Relaxed structures from a DFT study of these cases:
- bis(diethylamino)silane adsorbed on bare Cu(111)
- the reaction SiH2(NEt2)2 → SiH(NEt2)2* + H* (SiH2(NEt2)2 = bis(diethylamino)silane) on bare Cu(111)
- the reaction SiH2(NEt2)2 → C8H21N2Si* + H* (by C-H scission; SiH2(NEt2)2 = bis(diethylamino)silane) on bare Cu(111)

They can include metastable forms and reference structures, such as a clean host or a free molecule. Learned potentials proposed many of the starting structures, and made any amorphous part.

A slab (C8Cu108H22N2Si), relaxed in r2SCAN+rVV10 with the first 54 atoms held:
141
Lattice="13.0813 0 0 -6.5407 11.3288 0 0 0 30" pbc="T T F"
Cu 2.907 0 6
Cu 7.267 0 6
Cu 11.628 0 6
Cu 0.727 1.259 6
Cu 5.087 1.259 6
Cu 9.448 1.259 6
Cu -1.454 2.518 6
Cu 2.907 2.518 6
Cu 7.267 2.518 6
Cu 0.727 3.776 6
Cu 5.087 3.776 6
Cu 9.448 3.776 6
Cu -1.454 5.035 6
Cu 2.907 5.035 6
Cu 7.267 5.035 6
Cu -3.634 6.294 6
Cu 0.727 6.294 6
Cu 5.087 6.294 6
Cu -1.454 7.552 6
Cu 2.907 7.552 6
Cu 7.267 7.552 6
Cu -3.634 8.811 6
Cu 0.727 8.811 6
Cu 5.087 8.811 6
Cu -5.814 10.07 6
Cu -1.454 10.07 6
Cu 2.907 10.07 6
Cu 1.454 0 8.056
Cu 5.814 0 8.056
Cu 10.174 0 8.056
Cu -0.727 1.259 8.056
Cu 3.634 1.259 8.056
Cu 7.994 1.259 8.056
Cu 1.454 2.518 8.056
Cu 5.814 2.518 8.056
Cu 10.174 2.518 8.056
Cu -0.727 3.776 8.056
Cu 3.634 3.776 8.056
Cu 7.994 3.776 8.056
Cu -2.907 5.035 8.056
Cu 1.454 5.035 8.056
Cu 5.814 5.035 8.056
Cu -0.727 6.294 8.056
Cu 3.634 6.294 8.056
Cu 7.994 6.294 8.056
Cu -2.907 7.552 8.056
Cu 1.454 7.552 8.056
Cu 5.814 7.552 8.056
Cu -5.087 8.811 8.056
Cu -0.727 8.811 8.056
Cu 3.634 8.811 8.056
Cu -2.907 10.07 8.056
Cu 1.454 10.07 8.056
Cu 5.814 10.07 8.056
Cu 4.355 0.004 10.095
Cu 10.895 1.248 10.084
Cu 2.175 1.26 10.097
Cu 6.54 1.257 10.094
Cu 0.002 2.519 10.102
Cu 4.366 2.52 10.089
Cu 8.723 2.511 10.092
Cu -2.167 3.789 10.132
Cu 2.17 3.776 10.109
Cu 6.547 3.774 10.095
Cu 4.364 5.034 10.093
Cu 8.723 5.032 10.093
Cu -2.169 6.275 10.132
Cu 2.173 6.292 10.108
Cu 6.545 6.293 10.095
Cu 0.002 7.548 10.101
Cu 4.367 7.547 10.091
Cu -4.359 7.555 10.09
Cu -2.188 8.818 10.083
Cu 2.176 8.805 10.099
Cu 6.54 8.808 10.096
Cu -4.367 10.074 10.096
Cu -0.008 10.074 10.092
Cu 4.356 10.061 10.098
Cu 2.174 11.32 10.097
Cu 6.532 11.321 10.093
Cu -0.009 5.034 10.17
Cu 7.266 0.003 12.138
Cu 0.731 1.221 12.124
Cu 9.436 1.248 12.131
Cu 5.097 1.25 12.135
Cu 2.942 2.481 12.112
Cu 7.259 2.511 12.132
Cu 11.601 2.466 12.097
Cu 5.095 3.771 12.128
Cu 9.413 3.765 12.119
Cu 2.939 5.032 12.126
Cu 7.256 5.033 12.135
Cu 5.094 6.295 12.135
Cu 9.41 6.302 12.117
Cu -1.482 7.595 12.093
Cu 2.947 7.584 12.117
Cu 7.26 7.553 12.137
Cu -3.648 8.815 12.131
Cu 0.731 8.846 12.123
Cu 5.097 8.813 12.14
Cu -1.458 10.081 12.132
Cu 2.91 10.077 12.142
Cu 7.266 10.062 12.138
Cu -3.631 11.315 12.138
Cu 5.083 11.311 12.135
Cu 0.748 3.724 12.174
Cu 0.754 6.346 12.169
Cu -1.515 5.026 12.303
H 0.602 3.457 13.781
H 0.643 6.643 13.776
Si 0.58 5.054 14.113
H 9.419 3.913 14.445
N -1.164 5.054 14.519
H -1.343 7.137 14.494
H 3.919 3.379 14.639
H -1.302 2.973 14.655
H -2.808 6.296 14.932
C -1.725 6.301 15.09
H 2.21 7.075 15.094
C -1.644 3.84 15.231
H 3.649 6.091 15.205
N 1.826 5.039 15.293
C 9.934 3.763 15.403
H 1.605 2.988 15.551
C 2.638 6.215 15.616
C 3.697 3.422 15.711
H 9.662 2.771 15.767
C 2.239 3.791 15.939
H 3.904 2.439 16.137
H 9.549 4.502 16.107
H -1.158 3.775 16.215
H 4.384 4.138 16.166
C -1.393 6.533 16.556
H -0.312 6.538 16.711
H -1.788 7.501 16.869
H 2.033 3.847 17.016
C 2.727 6.518 17.105
H -1.825 5.77 17.204
H 3.292 7.439 17.256
H 1.738 6.648 17.547
H 3.239 5.724 17.651

A slab (C8Cu108H22N2Si), relaxed in r2SCAN+rVV10 with the first 54 atoms held:
141
Lattice="13.0813 0 0 -6.5407 11.3288 0 0 0 30" pbc="T T F"
Cu 2.907 0 6
Cu 7.267 0 6
Cu 11.628 0 6
Cu 0.727 1.259 6
Cu 5.087 1.259 6
Cu 9.448 1.259 6
Cu -1.454 2.518 6
Cu 2.907 2.518 6
Cu 7.267 2.518 6
Cu 0.727 3.776 6
Cu 5.087 3.776 6
Cu 9.448 3.776 6
Cu -1.454 5.035 6
Cu 2.907 5.035 6
Cu 7.267 5.035 6
Cu -3.634 6.294 6
Cu 0.727 6.294 6
Cu 5.087 6.294 6
Cu -1.454 7.552 6
Cu 2.907 7.552 6
Cu 7.267 7.552 6
Cu -3.634 8.811 6
Cu 0.727 8.811 6
Cu 5.087 8.811 6
Cu -5.814 10.07 6
Cu -1.454 10.07 6
Cu 2.907 10.07 6
Cu 1.454 0 8.056
Cu 5.814 0 8.056
Cu 10.174 0 8.056
Cu -0.727 1.259 8.056
Cu 3.634 1.259 8.056
Cu 7.994 1.259 8.056
Cu 1.454 2.518 8.056
Cu 5.814 2.518 8.056
Cu 10.174 2.518 8.056
Cu -0.727 3.776 8.056
Cu 3.634 3.776 8.056
Cu 7.994 3.776 8.056
Cu -2.907 5.035 8.056
Cu 1.454 5.035 8.056
Cu 5.814 5.035 8.056
Cu -0.727 6.294 8.056
Cu 3.634 6.294 8.056
Cu 7.994 6.294 8.056
Cu -2.907 7.552 8.056
Cu 1.454 7.552 8.056
Cu 5.814 7.552 8.056
Cu -5.087 8.811 8.056
Cu -0.727 8.811 8.056
Cu 3.634 8.811 8.056
Cu -2.907 10.07 8.056
Cu 1.454 10.07 8.056
Cu 5.814 10.07 8.056
Cu 13.077 0.004 10.097
Cu 6.533 1.247 10.085
Cu 2.181 1.257 10.096
Cu 10.896 1.261 10.099
Cu 0.007 2.519 10.089
Cu 4.363 2.51 10.091
Cu 8.721 2.517 10.099
Cu 2.186 3.772 10.094
Cu 6.554 3.791 10.134
Cu 10.894 3.774 10.104
Cu 0.005 5.033 10.091
Cu 4.363 5.032 10.093
Cu -2.191 6.292 10.111
Cu 2.187 6.291 10.095
Cu 6.553 6.277 10.131
Cu -4.356 7.547 10.105
Cu 0.006 7.546 10.092
Cu 4.363 7.555 10.091
Cu -2.185 8.806 10.099
Cu 2.18 8.809 10.094
Cu 6.536 8.817 10.084
Cu -4.368 10.073 10.093
Cu -0.005 10.06 10.097
Cu 4.355 10.075 10.096
Cu -2.186 11.321 10.098
Cu 2.172 11.321 10.092
Cu 8.713 5.035 10.171
Cu 2.906 0.002 12.139
Cu 5.074 1.249 12.134
Cu 9.451 1.219 12.124
Cu 0.737 1.251 12.138
Cu -1.413 2.482 12.113
Cu 2.9 2.511 12.137
Cu 7.236 2.467 12.097
Cu 0.736 3.769 12.132
Cu 5.051 3.761 12.12
Cu -1.421 5.035 12.118
Cu 2.895 5.03 12.134
Cu 0.735 6.292 12.13
Cu 5.052 6.3 12.115
Cu -1.417 7.583 12.117
Cu 2.897 7.554 12.131
Cu 7.243 7.596 12.097
Cu -3.629 8.843 12.126
Cu 0.736 8.814 12.137
Cu 5.076 8.817 12.128
Cu -5.818 10.081 12.135
Cu -1.451 10.078 12.14
Cu 2.907 10.062 12.138
Cu 0.722 11.311 12.134
Cu 5.09 11.316 12.141
Cu 9.47 3.722 12.159
Cu -3.612 6.341 12.193
Cu 7.205 5.036 12.304
H 9.318 3.373 13.734
H -3.714 6.578 13.826
Si 9.289 4.976 14.112
H 5.064 6.17 14.364
H -1.581 3.193 14.501
N 7.551 5.013 14.536
H 7.426 2.927 14.631
H 7.427 7.098 14.626
H -1.287 7.288 14.698
H 5.915 3.75 14.928
C 6.986 3.786 15.149
C 7.062 6.245 15.207
N -2.569 4.863 15.305
C 5.554 6.335 15.333
C -1.698 3.699 15.47
H -0.169 6.199 15.517
H -0.695 4.054 15.73
C -1.054 6.821 15.661
H 5.277 7.336 15.67
H 5.142 5.611 16.036
H 9.951 2.244 16.176
C -2.242 6.007 16.158
H 7.512 6.326 16.205
H -3.12 6.657 16.228
H -0.803 7.615 16.368
C 10.891 2.695 16.5
H 11.622 1.894 16.626
C 7.23 3.661 16.647
H 8.288 3.782 16.883
H 6.916 2.671 16.984
H 6.666 4.398 17.22
H -2.053 5.642 17.176
H 10.729 3.166 17.473

A slab (C8Cu108H22N2Si), relaxed in r2SCAN+rVV10 with the first 54 atoms held:
141
Lattice="13.0813 0 0 -6.5407 11.3288 0 0 0 30" pbc="T T F"
Cu 2.907 0 6
Cu 7.267 0 6
Cu 11.628 0 6
Cu 0.727 1.259 6
Cu 5.087 1.259 6
Cu 9.448 1.259 6
Cu -1.454 2.518 6
Cu 2.907 2.518 6
Cu 7.267 2.518 6
Cu 0.727 3.776 6
Cu 5.087 3.776 6
Cu 9.448 3.776 6
Cu -1.454 5.035 6
Cu 2.907 5.035 6
Cu 7.267 5.035 6
Cu -3.634 6.294 6
Cu 0.727 6.294 6
Cu 5.087 6.294 6
Cu -1.454 7.552 6
Cu 2.907 7.552 6
Cu 7.267 7.552 6
Cu -3.634 8.811 6
Cu 0.727 8.811 6
Cu 5.087 8.811 6
Cu -5.814 10.07 6
Cu -1.454 10.07 6
Cu 2.907 10.07 6
Cu 1.454 0 8.056
Cu 5.814 0 8.056
Cu 10.174 0 8.056
Cu -0.727 1.259 8.056
Cu 3.634 1.259 8.056
Cu 7.994 1.259 8.056
Cu 1.454 2.518 8.056
Cu 5.814 2.518 8.056
Cu 10.174 2.518 8.056
Cu -0.727 3.776 8.056
Cu 3.634 3.776 8.056
Cu 7.994 3.776 8.056
Cu -2.907 5.035 8.056
Cu 1.454 5.035 8.056
Cu 5.814 5.035 8.056
Cu -0.727 6.294 8.056
Cu 3.634 6.294 8.056
Cu 7.994 6.294 8.056
Cu -2.907 7.552 8.056
Cu 1.454 7.552 8.056
Cu 5.814 7.552 8.056
Cu -5.087 8.811 8.056
Cu -0.727 8.811 8.056
Cu 3.634 8.811 8.056
Cu -2.907 10.07 8.056
Cu 1.454 10.07 8.056
Cu 5.814 10.07 8.056
Cu 13.077 0.005 10.097
Cu 6.534 1.249 10.085
Cu 2.179 1.257 10.095
Cu 10.897 1.262 10.099
Cu 0.006 2.519 10.09
Cu 4.362 2.512 10.092
Cu 8.723 2.519 10.102
Cu 2.185 3.774 10.094
Cu 6.553 3.79 10.134
Cu 10.89 3.774 10.108
Cu 0.004 5.033 10.091
Cu 4.363 5.034 10.096
Cu -2.189 6.292 10.106
Cu 2.187 6.292 10.093
Cu 6.553 6.274 10.136
Cu -4.359 7.549 10.1
Cu 0.007 7.547 10.089
Cu 4.364 7.555 10.093
Cu -2.186 8.805 10.099
Cu 2.182 8.809 10.094
Cu 6.535 8.817 10.084
Cu -4.369 10.074 10.093
Cu -0.005 10.061 10.096
Cu 4.356 10.075 10.096
Cu -2.188 11.319 10.093
Cu 2.173 11.321 10.092
Cu 8.71 5.034 10.175
Cu 2.905 0.004 12.138
Cu 5.073 1.245 12.119
Cu 9.451 1.221 12.125
Cu 0.734 1.252 12.139
Cu -1.417 2.484 12.116
Cu 2.896 2.512 12.131
Cu 7.244 2.471 12.096
Cu 0.734 3.769 12.133
Cu 5.053 3.767 12.119
Cu -1.422 5.032 12.118
Cu 2.895 5.031 12.136
Cu 0.736 6.291 12.126
Cu 5.052 6.3 12.125
Cu -1.415 7.584 12.111
Cu 2.898 7.553 12.132
Cu 7.239 7.594 12.095
Cu -3.63 8.847 12.123
Cu 0.738 8.815 12.134
Cu 5.075 8.818 12.129
Cu -5.819 10.081 12.134
Cu -1.45 10.079 12.139
Cu 2.907 10.062 12.137
Cu 0.724 11.312 12.132
Cu 5.09 11.317 12.14
Cu 9.463 3.726 12.178
Cu -3.613 6.347 12.172
Cu 7.204 5.028 12.325
H 9.324 3.43 13.772
H -3.644 6.64 13.78
Si 9.329 5.037 14.107
H 5.934 2.745 14.29
H 5.112 6.317 14.522
H 7.5 7.185 14.502
N 7.613 5.097 14.62
H -1.072 7.271 14.565
H -1.759 3.104 14.697
C 5.898 3.308 15.232
H 5.076 4.017 15.156
C 7.175 6.396 15.191
N -2.516 4.96 15.292
H 8.012 3.194 15.426
C 5.685 6.542 15.431
C 7.239 3.964 15.507
H -0.044 6.169 15.479
C -1.717 3.768 15.568
C -0.894 6.85 15.561
H -0.665 4.062 15.66
H 5.469 7.576 15.706
H 5.668 2.591 16.024
C -2.143 6.145 16.07
H 7.704 6.564 16.141
H -2.98 6.85 16.062
H 5.326 5.896 16.232
H -0.612 7.67 16.225
H 7.281 4.327 16.543
H 9.911 2.612 16.68
C 10.921 3.005 16.808
H 11.591 2.163 16.992
H -2.009 5.849 17.118
H 10.927 3.641 17.696

A slab (C8Cu108H22N2Si), relaxed in r2SCAN+rVV10 with the first 54 atoms held:
141
Lattice="13.0813 0 0 -6.5407 11.3288 0 0 0 30" pbc="T T F"
Cu 2.907 0 6
Cu 7.267 0 6
Cu 11.628 0 6
Cu 0.727 1.259 6
Cu 5.087 1.259 6
Cu 9.448 1.259 6
Cu -1.454 2.518 6
Cu 2.907 2.518 6
Cu 7.267 2.518 6
Cu 0.727 3.776 6
Cu 5.087 3.776 6
Cu 9.448 3.776 6
Cu -1.454 5.035 6
Cu 2.907 5.035 6
Cu 7.267 5.035 6
Cu -3.634 6.294 6
Cu 0.727 6.294 6
Cu 5.087 6.294 6
Cu -1.454 7.552 6
Cu 2.907 7.552 6
Cu 7.267 7.552 6
Cu -3.634 8.811 6
Cu 0.727 8.811 6
Cu 5.087 8.811 6
Cu -5.814 10.07 6
Cu -1.454 10.07 6
Cu 2.907 10.07 6
Cu 1.454 0 8.056
Cu 5.814 0 8.056
Cu 10.174 0 8.056
Cu -0.727 1.259 8.056
Cu 3.634 1.259 8.056
Cu 7.994 1.259 8.056
Cu 1.454 2.518 8.056
Cu 5.814 2.518 8.056
Cu 10.174 2.518 8.056
Cu -0.727 3.776 8.056
Cu 3.634 3.776 8.056
Cu 7.994 3.776 8.056
Cu -2.907 5.035 8.056
Cu 1.454 5.035 8.056
Cu 5.814 5.035 8.056
Cu -0.727 6.294 8.056
Cu 3.634 6.294 8.056
Cu 7.994 6.294 8.056
Cu -2.907 7.552 8.056
Cu 1.454 7.552 8.056
Cu 5.814 7.552 8.056
Cu -5.087 8.811 8.056
Cu -0.727 8.811 8.056
Cu 3.634 8.811 8.056
Cu -2.907 10.07 8.056
Cu 1.454 10.07 8.056
Cu 5.814 10.07 8.056
Cu -0.001 0.006 10.092
Cu 4.353 0.001 10.088
Cu 6.536 1.249 10.097
Cu 2.173 1.262 10.091
Cu 10.897 1.259 10.096
Cu -0.004 2.522 10.097
Cu 4.355 2.515 10.097
Cu 8.712 2.505 10.09
Cu 2.18 3.777 10.098
Cu 6.535 3.763 10.093
Cu 10.894 3.776 10.096
Cu 0.001 5.039 10.095
Cu 4.364 5.031 10.098
Cu 8.719 5.035 10.102
Cu -2.187 6.301 10.128
Cu 2.192 6.292 10.089
Cu 6.546 6.286 10.091
Cu 4.367 7.55 10.095
Cu -4.352 7.561 10.14
Cu -0.002 7.552 10.102
Cu -2.195 8.803 10.146
Cu 2.191 8.808 10.092
Cu 6.541 8.817 10.089
Cu -4.351 10.051 10.133
Cu 0.001 10.06 10.092
Cu 4.362 10.071 10.096
Cu 2.179 11.322 10.098
Cu 2.906 0.031 12.117
Cu 7.279 0.008 12.138
Cu 11.621 0.002 12.133
Cu 9.448 1.245 12.14
Cu 0.724 1.261 12.134
Cu 5.087 1.273 12.137
Cu 2.904 2.521 12.139
Cu 7.262 2.508 12.136
Cu 11.631 2.504 12.136
Cu 9.442 3.724 12.114
Cu 0.733 3.766 12.14
Cu 5.081 3.77 12.139
Cu -1.433 4.998 12.121
Cu 2.914 5.024 12.14
Cu 7.237 5.015 12.121
Cu 0.772 6.27 12.114
Cu 5.07 6.285 12.137
Cu 2.914 7.55 12.134
Cu 7.204 7.553 12.098
Cu 0.755 8.824 12.121
Cu 5.07 8.815 12.134
Cu -1.428 10.122 12.096
Cu 2.911 10.07 12.139
Cu 7.241 10.082 12.119
Cu 9.415 6.25 12.16
Cu -1.398 7.548 12.168
Cu -3.662 8.852 12.304
H 9.091 6.219 13.766
H -1.196 7.759 13.787
Si -2.61 7.018 14.103
N -3.447 8.538 14.538
H -1.722 9.719 14.487
H -5.645 10.183 14.465
H 9.833 4.257 14.585
H 7.746 7.658 14.672
H -3.165 10.573 14.971
C -2.625 9.632 15.103
H -0.098 5.006 15.243
N -2.019 5.85 15.214
C -4.741 8.375 15.249
H -0.145 6.757 15.338
C -5.532 9.655 15.422
C 10.31 4.625 15.506
C -0.637 5.849 15.699
H -2.052 3.851 15.791
H 6.548 9.415 15.782
H -5.072 10.345 16.131
H 8.478 5.494 16.249
H -4.565 7.917 16.232
C 9.246 4.79 16.579
C -2.223 9.435 16.556
H -1.667 8.504 16.682
H 8.756 3.834 16.778
H -1.581 10.259 16.873
C -0.516 5.77 17.215
H -3.085 9.407 17.224
H 9.674 5.166 17.51
H 0.536 5.805 17.505
H -0.934 4.838 17.599
H -1.036 6.597 17.7

A slab (C8Cu108H22N2Si), relaxed in r2SCAN+rVV10 with the first 54 atoms held:
141
Lattice="13.0813 0 0 -6.5407 11.3288 0 0 0 30" pbc="T T F"
Cu 2.907 0 6
Cu 7.267 0 6
Cu 11.628 0 6
Cu 0.727 1.259 6
Cu 5.087 1.259 6
Cu 9.448 1.259 6
Cu -1.454 2.518 6
Cu 2.907 2.518 6
Cu 7.267 2.518 6
Cu 0.727 3.776 6
Cu 5.087 3.776 6
Cu 9.448 3.776 6
Cu -1.454 5.035 6
Cu 2.907 5.035 6
Cu 7.267 5.035 6
Cu -3.634 6.294 6
Cu 0.727 6.294 6
Cu 5.087 6.294 6
Cu -1.454 7.552 6
Cu 2.907 7.552 6
Cu 7.267 7.552 6
Cu -3.634 8.811 6
Cu 0.727 8.811 6
Cu 5.087 8.811 6
Cu -5.814 10.07 6
Cu -1.454 10.07 6
Cu 2.907 10.07 6
Cu 1.454 0 8.056
Cu 5.814 0 8.056
Cu 10.174 0 8.056
Cu -0.727 1.259 8.056
Cu 3.634 1.259 8.056
Cu 7.994 1.259 8.056
Cu 1.454 2.518 8.056
Cu 5.814 2.518 8.056
Cu 10.174 2.518 8.056
Cu -0.727 3.776 8.056
Cu 3.634 3.776 8.056
Cu 7.994 3.776 8.056
Cu -2.907 5.035 8.056
Cu 1.454 5.035 8.056
Cu 5.814 5.035 8.056
Cu -0.727 6.294 8.056
Cu 3.634 6.294 8.056
Cu 7.994 6.294 8.056
Cu -2.907 7.552 8.056
Cu 1.454 7.552 8.056
Cu 5.814 7.552 8.056
Cu -5.087 8.811 8.056
Cu -0.727 8.811 8.056
Cu 3.634 8.811 8.056
Cu -2.907 10.07 8.056
Cu 1.454 10.07 8.056
Cu 5.814 10.07 8.056
Cu 4.36 0.001 10.097
Cu 13.076 -0.001 10.097
Cu 2.182 1.261 10.096
Cu 6.543 1.255 10.097
Cu 10.9 1.257 10.1
Cu -0.003 2.522 10.127
Cu 4.371 2.517 10.09
Cu 8.726 2.511 10.091
Cu -2.168 3.782 10.143
Cu 2.175 3.775 10.105
Cu 6.547 3.775 10.096
Cu -0.013 5.027 10.143
Cu 4.371 5.032 10.091
Cu 8.721 5.043 10.088
Cu -2.171 6.275 10.133
Cu 2.178 6.285 10.095
Cu 6.542 6.296 10.095
Cu 4.361 7.545 10.096
Cu -4.362 7.559 10.092
Cu -0.009 7.553 10.091
Cu -2.188 8.814 10.092
Cu 2.175 8.802 10.095
Cu 6.538 8.81 10.097
Cu -4.364 10.072 10.099
Cu -0.007 10.07 10.094
Cu 4.352 10.056 10.089
Cu 2.174 11.315 10.092
Cu 0.751 1.216 12.124
Cu 5.094 1.249 12.138
Cu 9.419 1.238 12.118
Cu 2.947 2.496 12.116
Cu 7.251 2.51 12.135
Cu 5.093 3.774 12.135
Cu 9.389 3.781 12.09
Cu 2.934 5.045 12.115
Cu 7.251 5.041 12.133
Cu 0.745 6.343 12.105
Cu 5.09 6.293 12.138
Cu 9.423 6.309 12.124
Cu -1.463 7.577 12.125
Cu 2.921 7.562 12.13
Cu 7.262 7.553 12.137
Cu -3.638 8.812 12.14
Cu 0.726 8.831 12.126
Cu 5.089 8.797 12.14
Cu -1.456 10.072 12.136
Cu 2.902 10.061 12.135
Cu 7.27 10.054 12.139
Cu -3.625 11.316 12.139
Cu 0.721 11.325 12.139
Cu 5.082 11.275 12.111
Cu 11.605 2.469 12.156
Cu 0.768 3.776 12.174
Cu -1.469 5.077 12.301
H 11.321 2.322 13.754
H 0.929 3.975 13.805
Si -0.435 3.195 14.136
H 0.404 6.793 14.235
H 9.829 3.758 14.273
H 2.271 2.517 14.732
N -1.371 4.612 14.668
C 10.297 4.378 15.049
H 9.783 5.345 15.013
H 11.676 0.795 15.137
H 1.352 5.574 15.104
H -6.417 11.266 15.091
N 0.277 2.026 15.179
C 0.514 6.265 15.194
C -0.397 0.785 15.563
C 1.688 2.102 15.566
C -0.788 5.609 15.6
H 2.055 1.079 15.701
H -1.543 6.393 15.722
H 0.777 7.018 15.939
H 10.588 2.734 16.426
C 10.084 3.702 16.395
H 9.016 3.531 16.545
H -0.655 5.143 16.585
H 1.631 3.966 16.662
C 1.951 2.934 16.814
H 3.02 2.946 17.043
C 12.601 0.55 17.065
H 10.446 4.305 17.228
H 5.488 10.97 17.263
H 0.509 0.419 17.504
H 12.112 1.385 17.571
H 1.416 2.543 17.68

A slab (C8Cu108H22N2Si), relaxed in r2SCAN+rVV10 with the first 54 atoms held:
141
Lattice="13.0813 0 0 -6.5407 11.3288 0 0 0 30" pbc="T T F"
Cu 2.907 0 6
Cu 7.267 0 6
Cu 11.628 0 6
Cu 0.727 1.259 6
Cu 5.087 1.259 6
Cu 9.448 1.259 6
Cu -1.454 2.518 6
Cu 2.907 2.518 6
Cu 7.267 2.518 6
Cu 0.727 3.776 6
Cu 5.087 3.776 6
Cu 9.448 3.776 6
Cu -1.454 5.035 6
Cu 2.907 5.035 6
Cu 7.267 5.035 6
Cu -3.634 6.294 6
Cu 0.727 6.294 6
Cu 5.087 6.294 6
Cu -1.454 7.552 6
Cu 2.907 7.552 6
Cu 7.267 7.552 6
Cu -3.634 8.811 6
Cu 0.727 8.811 6
Cu 5.087 8.811 6
Cu -5.814 10.07 6
Cu -1.454 10.07 6
Cu 2.907 10.07 6
Cu 1.454 0 8.056
Cu 5.814 0 8.056
Cu 10.174 0 8.056
Cu -0.727 1.259 8.056
Cu 3.634 1.259 8.056
Cu 7.994 1.259 8.056
Cu 1.454 2.518 8.056
Cu 5.814 2.518 8.056
Cu 10.174 2.518 8.056
Cu -0.727 3.776 8.056
Cu 3.634 3.776 8.056
Cu 7.994 3.776 8.056
Cu -2.907 5.035 8.056
Cu 1.454 5.035 8.056
Cu 5.814 5.035 8.056
Cu -0.727 6.294 8.056
Cu 3.634 6.294 8.056
Cu 7.994 6.294 8.056
Cu -2.907 7.552 8.056
Cu 1.454 7.552 8.056
Cu 5.814 7.552 8.056
Cu -5.087 8.811 8.056
Cu -0.727 8.811 8.056
Cu 3.634 8.811 8.056
Cu -2.907 10.07 8.056
Cu 1.454 10.07 8.056
Cu 5.814 10.07 8.056
Cu 4.361 0 10.098
Cu 2.18 1.259 10.099
Cu 6.541 1.257 10.099
Cu 10.897 1.25 10.092
Cu 0.004 2.521 10.109
Cu 4.366 2.518 10.094
Cu 8.72 2.514 10.099
Cu -2.181 3.776 10.098
Cu 2.172 3.775 10.116
Cu 6.544 3.775 10.099
Cu 0.006 5.025 10.118
Cu 4.364 5.033 10.095
Cu 8.72 5.036 10.099
Cu -2.182 6.297 10.093
Cu 2.182 6.293 10.099
Cu 6.541 6.292 10.099
Cu 4.36 7.549 10.101
Cu -4.362 7.554 10.098
Cu -0.002 7.553 10.094
Cu -2.184 8.814 10.097
Cu 2.178 8.808 10.1
Cu 6.538 8.809 10.099
Cu -4.363 10.069 10.098
Cu -0.002 10.069 10.099
Cu 4.357 10.063 10.099
Cu 2.178 11.323 10.098
Cu 6.537 11.324 10.096
Cu 0.729 1.234 12.12
Cu 5.093 1.254 12.138
Cu 9.439 1.25 12.135
Cu 2.93 2.506 12.12
Cu 7.266 2.515 12.138
Cu 11.603 2.5 12.109
Cu 5.091 3.775 12.136
Cu 9.437 3.776 12.131
Cu -1.466 5.046 12.117
Cu 2.922 5.046 12.128
Cu 7.266 5.034 12.139
Cu 0.731 6.311 12.128
Cu 5.091 6.294 12.139
Cu 9.441 6.297 12.136
Cu -1.456 7.56 12.126
Cu 2.91 7.557 12.141
Cu 7.265 7.551 12.137
Cu -3.636 8.811 12.138
Cu 0.726 8.816 12.138
Cu 5.086 8.809 12.14
Cu -1.455 10.07 12.138
Cu 2.905 10.067 12.141
Cu 7.266 10.061 12.14
Cu -3.63 11.32 12.136
Cu 0.725 11.326 12.138
Cu 5.083 11.32 12.135
Cu 0.724 3.775 12.192
H 0.69 3.344 13.818
H 1.593 1.511 14.649
H -2.244 6.199 14.594
H 10.076 3.977 14.731
H 11.287 2.713 14.805
H 0.048 7.149 14.869
H 12.415 0.661 15.227
Si 0.482 4.086 15.161
H 1.383 5.256 15.237
C 10.909 3.593 15.342
N -1.125 4.615 15.388
C -1.66 5.967 15.505
H -5.982 10.752 15.513
C 1.295 1.447 15.703
C -0.634 7.058 15.72
C 0.198 0.4 15.844
H -1.149 8.015 15.827
H 2.195 1.123 16.239
N 0.902 2.773 16.168
H -2.381 5.982 16.333
H 9.588 2.442 16.599
H -0.038 6.884 16.619
C 10.402 3.161 16.71
H -0.14 0.302 16.879
H 11.205 2.689 17.279
H 10.026 4.01 17.283
C 0.993 2.994 17.61
H 2.833 4.131 17.621
H 3.069 2.4 17.868
H 0.362 3.852 17.867
H 0.559 2.135 18.137
C 2.416 3.243 18.098
H 2.432 3.393 19.18
